Relaxed structures: amorphous SiO2/HfO2 with an oxide layer of 50% Pb and 50% Zr

Each slab has the added oxide between SiO2 below and HfO2 above. Learned potentials melted, quenched and relaxed it. DFT then relaxed only its middle, for up to 12 steps.

A slab (Hf24O108Pb4Si24Zr4), relaxed in r2SCAN:
164
Lattice="10.5 0 0 0 10.5 0 0 0 29" pbc="T T F"
O 7.79 6.24 5.029
O 10.41 6.859 5.02
O 4.939 6.402 5.081
O 6.233 4.165 5.254
O 9.533 4.225 5.36
O 2.525 7.428 5.404
O 0.733 9.463 5.391
O 2.498 0.951 5.569
Si 6.339 5.727 5.585
Si 9.263 5.832 5.612
O 10.414 1.648 5.676
O 7.831 2.153 5.651
Si 0.988 7.881 5.74
O 5.089 1.95 5.813
Si 1.001 0.464 6.017
Si 6.422 2.822 6.122
Si 9.294 2.764 6.085
Si 3.802 6.824 6.196
Si 3.625 1.691 6.481
O 2.949 3.075 6.968
O 3.467 5.588 7.23
O 6.349 5.993 7.191
O 9.305 6.053 7.236
O 4.55 7.909 7.162
O 0.857 7.606 7.342
O 0.977 0.293 7.623
O 1.061 4.887 7.579
O 3.947 0.714 7.714
O 9.174 3.035 7.709
O 6.599 3.22 7.709
O 7.126 8.416 7.666
Si 2.572 4.368 7.842
Si 5.906 7.375 7.896
Si 0.24 6.236 7.972
O 9.079 9.995 8.355
O 6.504 0.295 8.459
Si 7.905 3.385 8.686
Si 7.565 9.588 8.685
Si 4.971 0.551 8.924
Si 0.051 10.425 8.873
O 2.694 3.955 9.417
O 8.069 4.834 9.47
O 5.657 7.186 9.48
O 0.318 6.409 9.551
O 10.398 1.224 9.803
O 0.773 9.308 9.792
O 4.431 9.786 9.774
O 4.896 1.852 9.876
O 7.758 2.35 9.921
O 7.426 9.02 10.21
Si 6.425 7.842 10.756
Si 2.38 3.746 11.015
Si 8.145 5.31 11.051
Si 0.519 6.19 11.144
Si 0.099 1.486 11.378
O 1.267 2.613 11.425
O 7.313 6.656 11.387
Si 1.133 9.125 11.36
Si 4.186 9.574 11.363
Si 4.796 1.953 11.492
Si 7.73 2.538 11.54
O 1.782 5.203 11.481
O 9.654 5.48 11.597
O 2.714 9.007 11.633
O 3.779 3.225 11.733
O 0.591 7.668 11.817
O 5.349 8.505 11.79
O 7.568 4.097 11.931
O 9.172 1.937 12.007
O 0.518 0.011 12.089
O 4.224 0.539 12.07
O 6.314 1.957 12.1
O 8.941 1.119 14.693
Zr 0.062 0.006 14.777
O 1.696 1.171 14.854
O 10.459 8.559 14.909
O 3.876 6.229 15.238
Pb 4.921 4.126 15.266
Pb 5.557 10.27 15.327
O 6.46 8.236 15.396
Pb 8.502 7.317 16.001
Pb 1.84 7.312 16.1
O 7.045 2.995 16.462
O 6.44 5.602 16.54
Zr 5.063 7.192 16.462
O 3.662 8.889 16.52
Zr 8.532 1.692 16.587
Zr 1.645 2.141 16.609
O 10.437 3.126 16.633
O 3.183 3.509 16.599
O 7.203 0.035 16.677
O 10.428 0.279 16.742
O 2.065 0.627 18.088
Hf 7.027 4.37 18.089
O 8.818 5.647 18.089
O 4.374 6.107 18.083
O 1.558 5.667 18.194
O 8.709 8.43 18.195
O 5.13 0.47 18.286
O 5.396 8.399 18.346
O 1.568 8.477 18.317
O 8.662 3.099 18.396
O 8.683 0.507 18.507
O 5.178 3.488 18.503
Hf 3.517 9.689 18.535
O 1.63 3.141 18.593
Hf 3.318 4.433 18.64
Hf 10.388 4.376 18.629
Hf 10.414 9.767 18.603
Hf 6.915 9.844 18.658
O 6.786 5.921 19.603
Hf 8.61 7.027 19.781
Hf 5.197 1.9 19.873
Hf 1.596 7.016 19.856
Hf 5.071 6.995 19.867
O 0.101 0.64 20.032
Hf 1.836 1.695 19.982
Hf 8.633 1.873 20.008
O 10.364 5.899 20.082
O 3.498 0.592 20.182
O 6.855 0.672 20.166
O 3.293 5.84 20.232
O 3.423 8.419 20.192
O 3.438 3.152 20.342
O 6.966 3.171 20.332
O 7.013 8.421 20.32
O 10.348 8.434 20.278
O 10.309 3.214 20.357
O 1.661 2.036 22.001
O 5.159 2.035 22.001
O 8.66 2.035 22.002
O 1.658 7.285 22.002
O 5.16 7.285 22.004
O 8.66 7.285 22.004
O 1.663 4.561 22.194
O 5.16 4.56 22.197
O 8.661 4.559 22.2
O 1.661 9.81 22.197
O 5.163 9.81 22.197
O 8.66 9.809 22.201
Hf 3.411 3.446 22.486
Hf 6.909 3.447 22.486
Hf 10.412 3.447 22.485
Hf 3.411 8.697 22.486
Hf 6.91 8.696 22.491
Hf 10.411 8.696 22.488
Hf 1.662 0.783 23.584
Hf 5.161 0.781 23.584
Hf 8.661 0.781 23.586
Hf 1.662 6.03 23.584
Hf 5.16 6.031 23.587
Hf 8.662 6.031 23.587
O 3.41 2.074 23.957
O 6.907 2.073 23.956
O 10.411 2.073 23.955
O 3.412 4.883 24.013
O 6.909 4.884 24.011
O 10.414 4.881 24.01
O 3.407 7.324 23.956
O 6.91 7.324 23.962
O 10.411 7.321 23.959
O 3.412 10.134 24.011
O 6.91 10.134 24.015
O 10.411 10.134 24.011

A slab (Hf24O108Pb4Si24Zr4), relaxed in r2SCAN:
164
Lattice="10.5 0 0 0 10.5 0 0 0 29" pbc="T T F"
O 7.074 5.351 5.101
O 8.519 3.264 5.172
O 4.987 6.878 5.261
O 9.658 9.838 5.293
O 0.181 1.954 5.441
O 5.812 2.971 5.539
O 0.359 4.674 5.453
O 2.232 6.563 5.531
O 10.15 7.222 5.464
O 7.643 7.976 5.542
O 3.707 4.437 5.576
Si 7.146 3.866 5.77
Si 6.57 6.749 5.752
Si 9.993 3.36 5.864
Si 3.713 6.039 5.924
Si 0.732 6.16 6.032
Si 9.18 8.419 5.968
Si 0.029 0.477 6.092
O 3.584 1.677 6.184
Si 4.358 3.107 6.273
O 1.559 10.446 6.301
Si 2.772 0.63 7.143
O 6.54 6.491 7.34
O 7.267 3.893 7.394
O 9.779 0.637 7.537
O 9.819 3.483 7.475
O 3.912 6.239 7.528
O 9.44 8.628 7.587
O 0.684 6.24 7.662
O 3.672 9.899 7.744
O 4.418 3.445 7.843
Si 8.556 4.02 8.349
O 2.139 1.494 8.371
Si 5.299 6.483 8.352
Si 9.726 9.904 8.613
O 8.817 5.601 8.672
O 5.32 8.028 8.86
Si 10.323 6.115 9.038
Si 4.346 9.287 9.12
Si 4.398 3.894 9.383
O 0.641 10.078 9.43
O 8.368 2.914 9.543
O 5.247 5.302 9.478
O 5.2 0.033 9.718
O 8.659 0.104 9.655
Si 1.446 0.972 9.714
O 0.506 4.939 9.88
O 2.905 4.001 10
O 10.191 7.412 10.006
O 0.702 2.333 10.178
O 5.117 2.7 10.183
O 3.315 8.669 10.217
Si 8.465 1.546 10.421
Si 1.387 3.796 10.542
O 2.566 0.706 10.817
Si 5.425 1.243 10.751
O 6.997 1.286 11.164
Si 10.413 7.518 11.656
Si 3.032 8.201 11.748
O 9.242 1.804 11.818
O 1.575 7.518 11.813
O 1.248 3.845 12.144
O 9.74 8.908 12.138
O 4.717 0.947 12.175
Si 3.13 0.568 12.335
O 4.121 7.137 12.351
O 9.965 6.249 12.511
O 3.037 9.505 12.716
O 6.558 3.432 13.161
O 2.401 1.576 13.304
Hf 7.567 1.738 13.301
Zr 0.365 2.203 13.281
Si 9.526 9.588 13.644
O 0.119 0.289 13.739
Pb 1.212 5.582 13.724
O 8 10.24 13.753
Si 4.715 7.195 13.892
O 5.6 8.526 14.06
O 9.053 2.475 14.319
O 5.519 5.889 14.549
O 9.862 8.493 14.769
O 6.17 1.543 14.897
O 0.887 3.379 14.867
O 3.406 7.167 14.885
Hf 5.966 3.804 14.976
Zr 5.97 10.015 15.343
Pb 8.534 7.129 15.76
Pb 2.893 1.662 15.887
O 4.249 4.037 16.07
O 7.478 3.966 16.168
O 4.189 10.06 16.174
O 7.361 9.001 16.326
Pb 9.812 3.037 16.415
Zr 4.142 6.188 16.477
O 5.034 7.669 17.513
O 2.811 5.539 17.808
O 2.492 2.686 17.86
O 9.078 5.142 17.924
O 9.417 7.922 17.858
O 2.195 8.055 17.914
O 2.123 0.081 17.959
O 9.394 0.064 18.037
O 5.647 5.316 17.985
O 5.678 2.718 18.053
Hf 3.873 9.318 18.145
O 5.885 10.346 18.089
Hf 7.328 4.135 18.252
Zr 7.716 9.328 18.303
Hf 4.005 3.834 18.421
Hf 0.549 9.189 18.388
O 7.788 2.494 19.311
O 7.361 7.726 19.435
Hf 5.762 1.299 19.521
Hf 2.197 1.465 19.517
O 0.456 2.467 19.526
Hf 9.376 6.42 19.464
Hf 2.222 6.609 19.522
Hf 5.597 6.702 19.545
Hf 9.398 1.356 19.642
O 0.5 7.804 19.805
O 3.965 7.845 19.785
O 4.017 0.011 19.862
O 3.995 2.497 19.932
O 7.548 0.031 20.031
O 3.995 5.238 20.021
O 7.462 5.247 19.983
O 0.565 5.347 19.967
O 0.563 10.436 20.033
O 2.265 1.148 21.655
O 5.77 1.144 21.655
O 9.268 1.147 21.658
O 2.265 6.398 21.657
O 5.77 6.395 21.652
O 9.271 6.396 21.652
O 5.769 3.867 21.845
O 5.769 9.117 21.848
O 9.268 9.119 21.849
O 2.269 3.869 21.852
O 9.269 3.868 21.854
O 2.268 9.12 21.854
Hf 0.519 4.984 22.14
Hf 4.019 4.983 22.136
Hf 7.519 4.982 22.135
Hf 0.517 10.234 22.141
Hf 4.019 10.232 22.137
Hf 7.519 10.234 22.139
Hf 2.268 2.396 23.241
Hf 5.768 2.397 23.238
Hf 9.268 2.396 23.244
Hf 2.267 7.647 23.242
Hf 5.769 7.645 23.238
Hf 9.267 7.645 23.238
O 0.518 1.102 23.616
O 4.018 1.1 23.61
O 7.519 1.101 23.614
O 4.02 6.349 23.61
O 0.516 6.351 23.615
O 7.519 6.351 23.608
O 0.519 3.544 23.668
O 4.019 3.542 23.663
O 7.515 3.544 23.665
O 0.515 8.794 23.666
O 4.019 8.791 23.665
O 7.517 8.793 23.665

A slab (Hf24O108Pb4Si24Zr4), relaxed in r2SCAN:
164
Lattice="10.5 0 0 0 10.5 0 0 0 29" pbc="T T F"
O 1.726 0.815 5.056
O 8.563 4.352 5.11
O 8.873 7.211 5.189
O 9.904 9.843 5.177
O 4.494 1.259 5.255
O 7.326 1.817 5.38
O 9.898 2.016 5.414
O 2.766 3.223 5.437
Si 0.227 0.651 5.718
Si 2.967 1.622 5.748
O 5.592 3.574 5.661
O 6.58 5.995 5.718
Si 8.563 2.838 5.795
Si 8.208 5.837 5.766
Si 5.797 2.002 5.923
O 1.761 5.754 5.942
Si 9.53 8.482 6.005
Si 2.728 4.519 6.391
Si 5.654 4.928 6.527
O 0.451 7.987 6.559
O 4.114 5.325 6.652
Si 1.43 6.865 7.093
O 8.553 8.902 7.218
O 0.432 0.506 7.334
O 2.876 1.287 7.342
O 8.64 5.703 7.336
O 8.455 3.114 7.409
O 5.712 1.647 7.494
O 2.737 7.598 7.723
O 2.188 3.916 7.806
O 6.353 4.644 7.973
Si 7.969 4.474 8.183
Si 1.719 0.686 8.317
O 0.811 6.047 8.345
O 6.681 10.021 8.636
Si 8.082 9.222 8.716
Si 5.943 0.933 8.903
Si 1.524 4.769 9.033
O 2.217 9.772 8.971
Si 2.842 8.296 9.185
O 7.939 7.794 9.426
O 1.419 1.609 9.61
O 9.112 10.162 9.566
O 4.589 0.567 9.732
O 4.4 8.122 9.677
O 8.292 4.39 9.754
O 6.763 1.94 9.874
O 0.285 4.308 9.968
O 2.778 5.146 9.998
O 1.987 7.582 10.408
Si 9.465 4.775 10.815
Si 8.021 7.556 11.015
Si 1.435 1.345 11.226
Si 2.559 6.244 11.189
Si 4.929 7.88 11.223
Si 9.189 10.329 11.188
Si 4.371 0.332 11.327
O 8.993 6.284 11.273
Si 6.907 1.918 11.501
O 6.468 7.409 11.46
O 0.167 0.372 11.589
O 2.833 0.638 11.689
O 8.773 8.828 11.73
O 8.068 0.818 11.788
O 3.968 6.72 11.854
O 4.75 9.359 11.874
O 1.465 2.77 11.954
O 5.42 1.369 12.068
O 7.191 3.305 12.2
O 1.541 5.538 12.227
O 9.817 4.155 12.306
Si 0.95 4.062 12.824
Pb 4.423 2.845 13.976
Pb 10.005 7.25 13.951
Zr 7.888 3.904 14.079
O 1.405 3.945 14.311
O 6.578 5.397 14.446
O 9.225 2.423 14.705
O 9.264 5.218 14.848
O 6.409 2.749 14.916
O 5.208 8.335 15.182
O 2.34 9.07 15.285
O 4.483 1.123 15.394
O 8.284 7.63 15.474
O 0.746 6.808 15.729
Hf 6.325 6.863 15.796
Hf 4.065 9.735 15.965
O 7.763 0.344 16.161
Zr 9.437 1.479 16.344
Pb 2.365 5.146 16.265
O 10.215 10.025 16.291
Hf 6.219 1.646 16.637
Hf 9.615 5.779 16.726
Hf 1.217 8.619 16.897
Hf 8.415 9.013 17.011
O 7.983 2.686 17.187
O 5.206 6.05 17.201
O 0.453 4.396 17.422
O 5.522 10.459 17.533
O 9.854 7.651 17.63
O 6.75 8.072 17.644
O 2.866 9.787 17.598
O 7.862 5.624 17.71
O 2.246 6.991 17.852
O 5.737 2.867 18.239
O 9.927 1.851 18.602
O 2.759 3.126 18.577
O 0.684 9.721 18.751
Hf 6.211 6.359 18.901
O 8.367 9.907 18.865
Zr 7.875 3.156 19.181
Hf 0.854 3.333 19.275
Hf 5.996 9.808 19.426
O 4.348 8.568 19.487
Hf 2.741 10.069 19.541
Zr 4.38 3.026 19.64
O 9.54 4.237 19.65
O 4.459 5.287 19.593
Hf 2.975 6.653 19.624
Hf 9.952 0.188 19.778
O 4.294 0.906 19.789
Pb 9.45 6.534 19.891
O 7.233 1.419 20.106
O 6.993 4.798 20.084
O 1.693 5.055 20.129
O 1.465 1.286 20.161
O 6.875 8.093 20.165
O 1.923 8.286 20.264
O 0.308 3.075 21.765
O 5.558 3.075 21.772
O 0.306 6.577 21.767
O 5.555 6.578 21.772
O 0.305 10.075 21.767
O 5.554 10.076 21.773
O 2.837 3.076 21.965
O 8.085 3.077 21.969
O 2.834 6.576 21.966
O 8.083 6.579 21.97
O 2.833 10.077 21.966
O 8.083 10.077 21.969
Hf 1.722 1.327 22.25
Hf 6.972 1.327 22.257
Hf 1.724 4.825 22.25
Hf 6.973 4.827 22.256
Hf 1.721 8.326 22.25
Hf 6.97 8.328 22.259
Hf 4.308 3.075 23.356
Hf 9.56 3.076 23.354
Hf 4.306 6.575 23.356
Hf 9.559 6.577 23.353
Hf 4.305 10.076 23.357
Hf 9.559 10.076 23.353
O 0.354 1.327 23.721
O 5.603 1.326 23.729
O 0.355 4.824 23.721
O 5.603 4.826 23.726
O 0.354 8.327 23.724
O 5.602 8.326 23.731
O 3.161 1.327 23.779
O 8.414 1.327 23.782
O 3.162 4.826 23.78
O 8.415 4.829 23.781
O 3.161 8.326 23.778
O 8.414 8.328 23.782

A slab (Hf24O108Pb4Si24Zr4), relaxed in r2SCAN:
164
Lattice="10.5 0 0 0 10.5 0 0 0 29" pbc="T T F"
O 9.453 1.031 5.081
O 2.692 1.472 5.093
O 0.976 9.902 5.073
O 3.265 4.152 5.316
O 4.354 6.725 5.339
O 9.105 8.671 5.279
O 3.424 9.337 5.266
O 8.498 3.562 5.462
Si 9.963 10.041 5.592
O 0.69 3.065 5.711
Si 2.359 10.477 5.688
Si 2.338 2.895 5.843
O 5.934 4.643 5.751
O 8.193 6.123 5.806
Si 9.647 2.476 5.876
Si 4.397 5.188 5.954
Si 4.208 8.184 6.086
Si 7.524 4.675 6.191
Si 8.807 7.499 6.412
O 5.645 8.907 6.364
O 9.979 10.101 7.214
O 2.252 0.192 7.32
O 10.143 7.243 7.276
O 9.347 2.107 7.439
O 2.799 2.696 7.4
O 3.351 7.867 7.439
O 3.961 5.355 7.522
O 7.769 8.031 7.519
Si 6.704 9.219 7.549
O 7.481 0.161 7.566
O 7.533 4.379 7.777
Si 9.003 0.622 7.996
Si 2.952 1.328 8.264
Si 3.072 6.487 8.274
O 1.5 6.109 8.408
O 4.458 0.77 8.528
Si 0.039 6.636 8.703
O 5.935 9.203 8.988
O 9.59 5.386 9.106
Si 8.015 5.006 9.182
O 9.474 0.72 9.51
O 1.843 1.284 9.514
O 7.21 6.39 9.484
O 3.763 6.718 9.693
Si 4.97 10.256 9.795
O 0.135 7.707 9.892
Si 0.415 0.945 10.25
O 7.778 4.072 10.508
O 3.704 9.563 10.459
Si 7.335 7.292 10.822
O 8.385 8.531 10.786
O 5.889 0.476 10.989
O 0.403 9.997 11.043
Si 4.456 6.598 11.118
Si 10.014 8.575 11.118
O 0.18 2.212 11.192
O 5.797 7.569 11.31
O 4.79 5.065 11.495
Si 8.05 4.64 12.014
O 7.96 6.273 11.968
O 3.336 6.923 12.26
Pb 2.603 9.163 12.281
O 9.547 4.243 12.479
Si 6.136 0.293 12.607
Si 0.203 3.046 12.568
O 1.587 3.896 12.65
O 10.406 8.021 12.556
Zr 3.379 4.707 12.936
O 7.158 9.686 13.122
O 7.037 4.23 13.214
O 4.637 0.032 13.253
O 6.673 1.693 13.388
O 4.53 3.202 13.567
O 10.398 2.062 13.771
Si 6.075 3.117 13.93
Pb 0.149 6.319 13.98
Pb 6.625 7.685 14.099
O 3.378 5.525 14.698
O 8.569 6.443 14.829
Pb 8.899 1.31 15.09
O 3.721 8.368 15.081
Zr 4.132 10.257 15.151
O 2.302 0.559 15.447
O 6.337 3.443 15.539
O 9.02 3.428 15.995
Zr 7.796 5.149 16.082
O 1.424 3.019 16.245
Hf 3.238 6.741 16.15
O 5.749 10.278 16.226
O 6.163 6.424 16.257
O 1.281 6.75 16.276
Si 2.432 1.812 16.454
O 4.046 2.1 16.535
Hf 5.57 3.051 17.534
Hf 10.399 3.484 17.476
O 9.277 5.397 17.587
O 3.968 5.46 17.642
O 9.796 1.363 17.778
O 2.033 1.189 17.944
O 4.486 8.294 17.864
O 6.762 4.709 18.048
O 9.782 8.581 17.986
O 6.723 1.518 18.056
O 7.045 8.338 18.132
O 1.8 8.546 18.126
Hf 0.472 6.834 18.221
Hf 5.881 9.972 18.181
O 1.263 4.897 18.276
Hf 5.703 6.659 18.299
Zr 0.451 10.225 18.457
O 4.277 3.144 19.082
O 9.503 3.313 19.331
O 4.298 10.362 19.377
Hf 8.314 1.555 19.509
Hf 2.928 4.95 19.452
Hf 3.2 8.437 19.541
Hf 8.281 4.948 19.568
Hf 8.461 8.447 19.578
Hf 3.096 1.55 19.654
O 4.277 6.654 19.819
O 9.536 6.683 19.759
O 1.778 6.759 19.935
O 7.062 10.225 19.94
O 9.546 10.295 19.868
O 7.001 6.626 19.979
O 1.933 3.168 20.093
O 7.14 3.188 20.11
O 1.799 10.276 20.062
O 2.971 1.465 21.678
O 8.222 1.464 21.68
O 2.971 4.958 21.677
O 8.221 4.961 21.681
O 2.97 8.464 21.674
O 8.219 8.462 21.679
O 0.443 1.467 21.875
O 5.693 1.46 21.868
O 0.442 4.963 21.872
O 5.693 4.957 21.873
O 0.442 8.464 21.874
O 5.692 8.458 21.871
Hf 1.561 3.215 22.163
Hf 6.811 3.209 22.161
Hf 1.556 6.712 22.158
Hf 6.807 6.708 22.162
Hf 1.558 10.215 22.16
Hf 6.809 10.21 22.161
Hf 4.225 1.458 23.262
Hf 9.474 1.464 23.265
Hf 4.222 4.956 23.262
Hf 9.473 4.961 23.265
Hf 4.22 8.458 23.259
Hf 9.47 8.461 23.264
O 2.93 3.213 23.638
O 8.179 3.212 23.638
O 2.926 6.713 23.63
O 8.176 6.715 23.637
O 2.928 10.21 23.634
O 8.177 10.212 23.636
O 0.122 3.215 23.691
O 5.372 3.205 23.687
O 0.118 6.711 23.687
O 5.367 6.707 23.686
O 0.119 10.214 23.686
O 5.369 10.209 23.683

A slab (Hf24O108Pb4Si24Zr4), relaxed in r2SCAN:
164
Lattice="10.5 0 0 0 10.5 0 0 0 29" pbc="T T F"
O 9.097 1.572 5.008
O 8.231 4.339 5.096
O 7.171 6.848 5.098
O 8.261 9.441 5.153
O 0.413 10.182 5.397
Si 9.341 0.075 5.659
O 3.192 10.084 5.749
Si 8.939 3.014 5.8
O 5.529 4.785 5.768
Si 7.1 5.345 5.778
Si 7.196 8.347 5.785
O 5.653 8.899 5.803
O 5.599 0.946 5.982
O 2.897 3.779 6.221
O 10.487 3.394 6.31
Si 4.717 10.113 6.369
Si 1.708 10.411 6.38
O 1.726 1.472 6.819
O 7.702 2.66 6.823
Si 4.393 4.19 6.827
Si 1.526 3.075 6.885
Si 6.295 1.896 7.12
O 9.164 0.213 7.276
O 7.541 5.536 7.338
O 7.702 8.119 7.315
O 5.116 2.912 7.522
O 1.435 9.415 7.637
O 4.487 10.1 7.978
O 4.138 5.215 8.059
O 6.744 0.899 8.312
Si 7.386 6.855 8.281
O 1.603 3.578 8.418
Si 8.28 0.438 8.597
O 5.848 6.997 8.78
Si 1.591 10.106 9.168
Si 4.86 5.777 9.342
O 1.486 1.21 9.371
O 8.412 6.957 9.514
O 8.155 9.573 9.525
Si 4.422 10.498 9.549
O 9.015 1.416 9.686
O 4.539 1.601 9.773
Si 1.564 2.759 9.837
O 2.991 9.801 9.909
O 5.355 4.342 9.952
O 0.41 9.48 10.041
O 3.724 6.363 10.274
Si 4.54 3.036 10.547
Si 8.217 8.288 10.485
O 5.446 9.835 10.556
O 0.221 3.009 10.749
O 2.902 3.24 10.663
Si 9.388 2.062 11.16
O 1.64 7.512 11.223
O 6.913 7.989 11.362
Si 0.529 8.655 11.416
O 9.484 8.114 11.528
O 8.104 2.97 11.568
Si 3.13 6.956 11.634
Pb 9.456 5.443 11.727
O 5.423 2.924 11.91
Si 5.627 8.865 11.856
O 7.197 5.269 12.097
O 4.239 8.032 12.116
Si 6.842 3.736 12.36
O 9.765 1.269 12.52
O 2.794 5.813 12.727
O 0.939 9.524 12.695
O 6.036 9.65 13.155
O 0.157 5.932 13.57
O 6.765 3.47 13.942
Si 1.702 6.127 13.942
Pb 5.07 0.891 14.054
Si 1.759 9.26 14.093
O 2.965 10.344 14.217
O 2.05 7.702 14.262
Hf 9.862 0.931 14.58
O 8.596 10.057 15.107
O 2.132 5.224 15.207
O 0.764 9.859 15.239
O 8.449 2.111 15.442
Pb 7.496 7.83 15.514
O 3.27 2.263 15.623
Zr 7.075 3.782 15.876
O 6.001 9.729 16.037
O 0.528 1.728 16.054
O 5.101 4.826 16.184
O 7.817 5.56 16.23
Zr 2.402 0.508 16.251
Zr 3.171 4.035 16.358
Zr 7.445 0.573 16.472
O 6.007 2.071 16.496
O 3.29 9.181 16.631
Pb 9.99 5.787 17.21
O 8.808 8.048 17.611
Hf 4.859 9.259 17.737
O 1.61 3.557 17.793
O 9.212 3.625 17.781
O 9.087 0.436 17.859
O 3.874 0.762 17.878
O 6.217 7.567 17.863
O 1.267 0.294 18.07
Hf 10.493 2.162 18.102
Hf 5.464 5.674 18.082
O 1.033 7.629 18.097
O 6.637 3.86 18.158
O 6.424 0.357 18.328
O 4.09 3.977 18.365
O 3.754 6.577 18.416
Hf 10.372 9.192 18.379
Hf 5.295 2.196 18.549
O 8.917 5.797 19.364
Hf 2.373 7.442 19.534
Hf 7.727 7.548 19.477
O 3.721 9.144 19.486
Hf 2.662 0.367 19.642
Hf 2.497 3.753 19.64
Hf 8.086 3.943 19.567
Hf 7.907 0.388 19.729
O 9.102 2.121 19.773
O 9.089 9.162 19.9
O 3.792 2.09 19.988
O 1.216 2.165 19.963
O 6.407 5.759 19.963
O 6.573 2.172 20.115
O 1.622 5.581 20.066
O 6.579 9.136 20.131
O 1.226 9.242 20.098
O 2.448 0.41 21.728
O 7.7 0.417 21.735
O 2.451 3.913 21.729
O 7.701 3.907 21.735
O 2.45 7.411 21.733
O 7.7 7.412 21.734
O 5.173 0.413 21.924
O 10.421 0.411 21.924
O 5.173 3.911 21.928
O 10.423 3.913 21.926
O 5.174 7.411 21.928
O 10.421 7.412 21.927
Hf 1.037 2.162 22.21
Hf 6.29 2.162 22.22
Hf 1.038 5.663 22.216
Hf 6.287 5.661 22.218
Hf 1.038 9.162 22.214
Hf 6.287 9.163 22.215
Hf 3.701 0.41 23.314
Hf 8.953 0.411 23.318
Hf 3.701 3.909 23.316
Hf 8.953 3.91 23.319
Hf 3.702 7.41 23.317
Hf 8.952 7.411 23.318
O 2.407 2.162 23.683
O 4.848 2.159 23.742
O 7.658 2.165 23.698
O 10.101 2.16 23.739
O 2.407 5.662 23.691
O 4.848 5.66 23.742
O 7.658 5.663 23.691
O 10.099 5.661 23.742
O 2.407 9.166 23.689
O 4.848 9.161 23.739
O 7.657 9.165 23.689
O 10.099 9.162 23.742

A slab (Hf24O108Pb4Si24Zr4), relaxed in r2SCAN:
164
Lattice="10.5 0 0 0 10.5 0 0 0 30" pbc="T T F"
O 8.393 4.509 5.438
O 8.244 7.063 5.428
O 7.973 9.884 5.513
O 0.347 5.81 5.649
O 7.394 2.097 5.78
O 5.726 4.216 5.913
O 3.001 4.612 5.942
Si 9.213 5.822 5.965
O 9.852 1.128 6.117
Si 7.237 3.66 6.217
Si 8.248 0.815 6.289
Si 8.273 8.459 6.27
O 0.649 3.451 6.36
O 4.195 2.248 6.55
Si 1.443 4.853 6.453
Si 4.308 3.884 6.637
O 9.821 8.393 6.706
Si 0.405 1.994 6.997
O 1.873 1.411 7.247
O 1.326 9.439 7.516
Si 3.43 1.327 7.637
O 9.158 5.789 7.591
O 7.431 8.527 7.685
O 3.8 10.243 7.742
O 7.784 0.582 7.843
O 7.485 3.846 7.83
O 1.698 5.361 7.983
Si 0.031 8.687 8.109
O 4.382 4.26 8.241
O 3.086 7.684 8.304
O 10.147 2.132 8.392
Si 2.68 9.255 8.364
Si 8.338 4.94 8.688
Si 7.905 9.722 8.724
Si 1.965 6.646 8.922
O 0.535 7.417 8.979
O 3.798 1.893 9.109
O 9.495 9.501 9.053
Si 4.329 3.366 9.616
O 7.349 5.835 9.616
O 9.411 4.209 9.687
O 2.179 9.749 9.807
Si 10.066 2.731 9.865
O 7.152 9.68 10.151
O 5.71 3.906 10.27
O 2.394 6.354 10.45
O 4.921 6.574 10.495
O 1.034 2.682 10.56
Si 6.102 5.477 10.584
O 9.182 1.734 10.748
O 3.403 3.463 10.984
Si 3.596 6.96 11.408
Si 2.423 9.832 11.388
Si 2.294 2.358 11.496
O 2.946 0.871 11.595
O 3.416 8.578 11.682
Si 7.453 9.756 11.773
O 8.995 9.228 12.067
O 7.298 0.842 12.195
Si 8.497 1.932 12.201
O 8.072 3.491 12.2
O 6.409 5.449 12.178
O 1.07 9.79 12.258
O 6.451 8.933 12.708
O 3.6 6.254 12.839
Si 7.625 4.786 13.043
Si 10.329 9.021 12.977
O 2.033 2.723 13.054
O 8.617 6.004 13.315
O 0.353 7.51 13.252
O 9.436 1.623 13.461
Pb 4.328 4.369 13.52
O 10.432 4.157 13.906
Si 1.241 3.349 14.327
O 6.96 4.234 14.405
Zr 10.269 6.048 14.459
O 9.998 9.575 14.475
Pb 7.062 8.425 14.736
O 2.257 4.532 14.851
Hf 9.301 0.8 15.271
O 1.033 2.265 15.52
O 7.45 0.131 15.579
Pb 2.632 8.306 15.892
O 8.908 5.814 16.014
Pb 3.036 1.315 16.297
O 9.087 2.632 16.268
Zr 7.583 4.039 16.31
O 0.946 6.519 16.305
O 3.811 6.596 16.47
O 5.45 8.921 16.73
O 3.607 3.33 16.849
Hf 2.532 5.087 16.837
O 5.891 4.966 16.912
O 6.451 2.415 17.039
O 10.225 0.435 17.057
Hf 6.135 0.259 17.212
Hf 10.467 2.523 17.761
Zr 9.851 6.144 17.827
Zr 5.56 6.812 17.834
O 0.829 4.457 17.977
O 2.261 8.801 18.123
O 4.527 1.171 18.231
O 1.757 1.326 18.237
O 8.556 4.47 18.166
Hf 5.174 3.466 18.318
O 7.471 7.303 18.264
O 9.982 8.17 18.322
Hf 0.543 9.865 18.53
O 3.472 5.074 18.632
O 7.362 10.366 18.616
O 9.436 2.077 19.289
O 5.995 5.187 19.332
O 4.67 7.472 19.414
Hf 8.346 8.258 19.826
Hf 3.135 1.167 19.866
O 6.868 2.818 19.92
O 9.399 6.186 19.873
O 4.068 2.986 20.016
Hf 7.798 4.796 20.024
Hf 3.111 8.411 20.012
O 9.587 10.107 20
Hf 7.909 1.032 20.139
Hf 2.573 4.492 20.29
O 4.222 10.043 20.289
O 1.587 10.058 20.337
O 1.563 2.787 20.609
O 1.984 6.63 20.632
O 7.382 9.597 21.123
O 7.346 6.97 21.266
O 9.681 8.165 21.565
O 9.041 4.097 21.674
O 3.974 4.626 21.832
O 6.605 1.244 21.941
Hf 10.399 10.156 21.906
O 3.992 1.246 21.992
O 9.312 1.349 21.97
O 6.502 4.691 21.951
O 4.042 8.096 21.956
O 1.22 4.719 22.175
Hf 0.55 6.715 22.158
Hf 5.482 2.972 22.328
Hf 0.15 2.917 22.435
Hf 5.588 6.506 22.358
O 1.292 1.06 22.499
O 1.314 8.663 22.705
Hf 5.389 10.185 22.67
Hf 8.163 7.927 23.029
O 6.187 8.454 23.159
Hf 8.074 4.619 23.353
O 9.467 6.352 23.365
Hf 7.942 1.306 23.506
Hf 2.768 4.721 23.477
O 8.902 9.827 23.468
Hf 2.867 1.442 23.638
Hf 3.008 8.068 23.614
O 6.836 3.058 23.836
O 4.115 3.043 23.868
O 4.193 6.334 23.877
O 7.037 6.293 23.855
O 1.738 6.477 23.919
O 9.311 2.976 23.987
O 1.637 3.051 24.04
O 3.569 10.023 24.063
O 6.326 0.363 24.245
